Relaxed structures: Pm-3m LaZn(110) on F-43m AlSb(110)

4 cells of LaZn(110) on 3 of AlSb(110), with [001] along [1-1-2]; the film is strained by +1.0% and +1.0% in the plane and −0.9% along its normal. The learned potential PET-MAD placed the film on the substrate, for up to three pairs of terminations. DFT then relaxed up to 6 Å on each side of the interface, with the rest of the substrate held and the rest of the film rigid, and the same atoms of each slab alone.

The interface (33 Al, 20 La, 33 Sb and 20 Zn atoms), relaxed in r2SCAN+rVV10:
106
Lattice="4.3594 6.1652 0 -8.7189 6.1652 0 0 0 48" pbc="T T F"
Sb -2.184 1.735 6.651
Sb -6.543 7.9 6.651
Sb -2.184 7.9 6.651
Al -0.007 0.486 7.461
Al -4.366 6.652 7.461
Al -0.007 6.652 7.461
Al -2.177 3.056 8.979
Al -6.537 9.221 8.979
Al -2.177 9.221 8.979
Sb -4.357 4.606 9.117
Sb 0.002 4.606 9.117
Sb -4.357 10.772 9.117
Sb -2.178 1.57 11.232
Sb -6.538 7.736 11.232
Sb -2.178 7.736 11.232
Al -0.001 0.02 11.277
Al -4.36 6.186 11.277
Al -0.001 6.186 11.277
Al -2.18 3.083 13.434
Al 2.18 3.083 13.434
Sb -4.359 4.624 13.434
Sb 0 4.624 13.434
Al -2.18 9.248 13.434
Sb -4.359 10.789 13.434
Al 0 0 15.614
Sb -2.18 1.541 15.614
Al -4.359 6.165 15.614
Al 0 6.165 15.614
Sb -6.539 7.707 15.614
Sb -2.18 7.707 15.614
Al -2.18 3.083 17.794
Al 2.18 3.083 17.794
Sb -4.359 4.624 17.794
Sb 0 4.624 17.794
Al -2.18 9.248 17.794
Sb -4.359 10.789 17.794
Al 0 0 19.973
Sb -2.18 1.541 19.973
Al -4.359 6.165 19.973
Al 0 6.165 19.973
Sb -6.539 7.707 19.973
Sb -2.18 7.707 19.973
Al -2.18 3.083 22.153
Al 2.18 3.083 22.153
Sb -4.359 4.624 22.153
Sb 0 4.624 22.153
Al -2.18 9.248 22.153
Sb -4.359 10.789 22.153
Sb -2.145 1.524 24.265
Al -4.416 6.218 24.276
Al 0.028 6.178 24.346
Sb -6.609 7.713 24.343
Sb -2.196 7.682 24.31
Al -4.382 12.267 24.37
Al -2.124 3.245 26.257
Sb -4.418 4.56 26.33
Al -2.297 9.273 26.43
Sb 0.079 4.72 26.613
Al -6.564 9.109 26.617
Sb -4.481 10.788 26.603
Sb -2.154 1.959 28.501
Sb -2.378 7.756 28.602
Al -4.179 5.713 28.674
Al 0.036 6.512 28.722
Sb -6.576 7.345 28.726
Al 4.034 6.005 28.949
La 0.287 3.581 30.134
La -1.93 10.219 30.752
Zn -3.104 4.467 30.973
Zn -1.228 6.535 31.021
Zn -5.15 10.593 31.087
La -4.417 7.411 31.225
La 1.959 6.993 31.328
Zn -7.885 6.819 31.384
La -1.696 5.166 33.641
La -6.482 8.675 33.617
La 0.026 8.654 33.604
Zn -0.864 2.046 33.723
Zn -4.977 5.6 33.68
Zn -3.057 8.246 33.807
Zn 1.478 5.483 33.856
La -3.837 11.325 33.881
Zn -3.233 4 36.331
La 0.036 4 36.331
Zn -7.593 7.083 36.331
La -4.323 7.083 36.331
Zn -1.054 7.083 36.331
La 2.216 7.083 36.331
Zn -5.413 10.165 36.331
La -2.144 10.165 36.331
La -2.142 5.536 38.873
La -6.502 8.618 38.873
La 0.037 8.618 38.873
La -4.322 11.701 38.873
Zn -1.049 2.457 39.012
Zn -5.409 5.539 39.012
Zn 1.131 5.539 39.012
Zn -3.229 8.622 39.012
Zn -3.216 3.989 41.41
Zn -7.576 7.071 41.41
Zn -1.037 7.071 41.41
Zn -5.396 10.154 41.41
La 0.049 3.99 41.503
La -4.311 7.073 41.503
La 2.229 7.073 41.503
La -2.131 10.155 41.503

The strained slab of Pm-3m LaZn(110) alone (20 La and 20 Zn atoms), relaxed in r2SCAN+rVV10:
40
Lattice="4.3594 6.1652 0 -8.7189 6.1652 0 0 0 24" pbc="T T F"
Zn -3.288 3.934 6.888
La -0.018 3.928 6.891
Zn -7.652 7.012 6.888
La -4.382 7.013 6.901
Zn -1.114 7.01 6.886
La 2.158 7.014 6.899
Zn -5.469 10.098 6.887
La -2.198 10.094 6.891
Zn -1.113 2.402 9.355
Zn -5.481 5.47 9.356
La -2.209 5.481 9.394
Zn 1.058 5.47 9.355
La -6.56 8.557 9.391
Zn -3.292 8.568 9.355
La -0.021 8.557 9.39
La -4.39 11.646 9.392
Zn -3.297 3.937 11.998
La -0.028 3.938 11.998
Zn -7.657 7.02 11.998
La -4.387 7.02 11.998
Zn -1.118 7.02 11.998
La 2.152 7.02 11.998
Zn -5.477 10.103 11.998
La -2.208 10.103 11.998
La -2.206 5.473 14.539
La -6.566 8.555 14.539
La -0.027 8.555 14.539
La -4.386 11.638 14.539
Zn -1.113 2.394 14.678
Zn -5.473 5.476 14.678
Zn 1.067 5.476 14.678
Zn -3.293 8.559 14.678
Zn -3.28 3.926 17.076
Zn -7.64 7.009 17.076
Zn -1.101 7.009 17.076
Zn -5.46 10.091 17.076
La -0.015 3.927 17.169
La -4.375 7.01 17.169
La 2.165 7.01 17.169
La -2.195 10.092 17.169
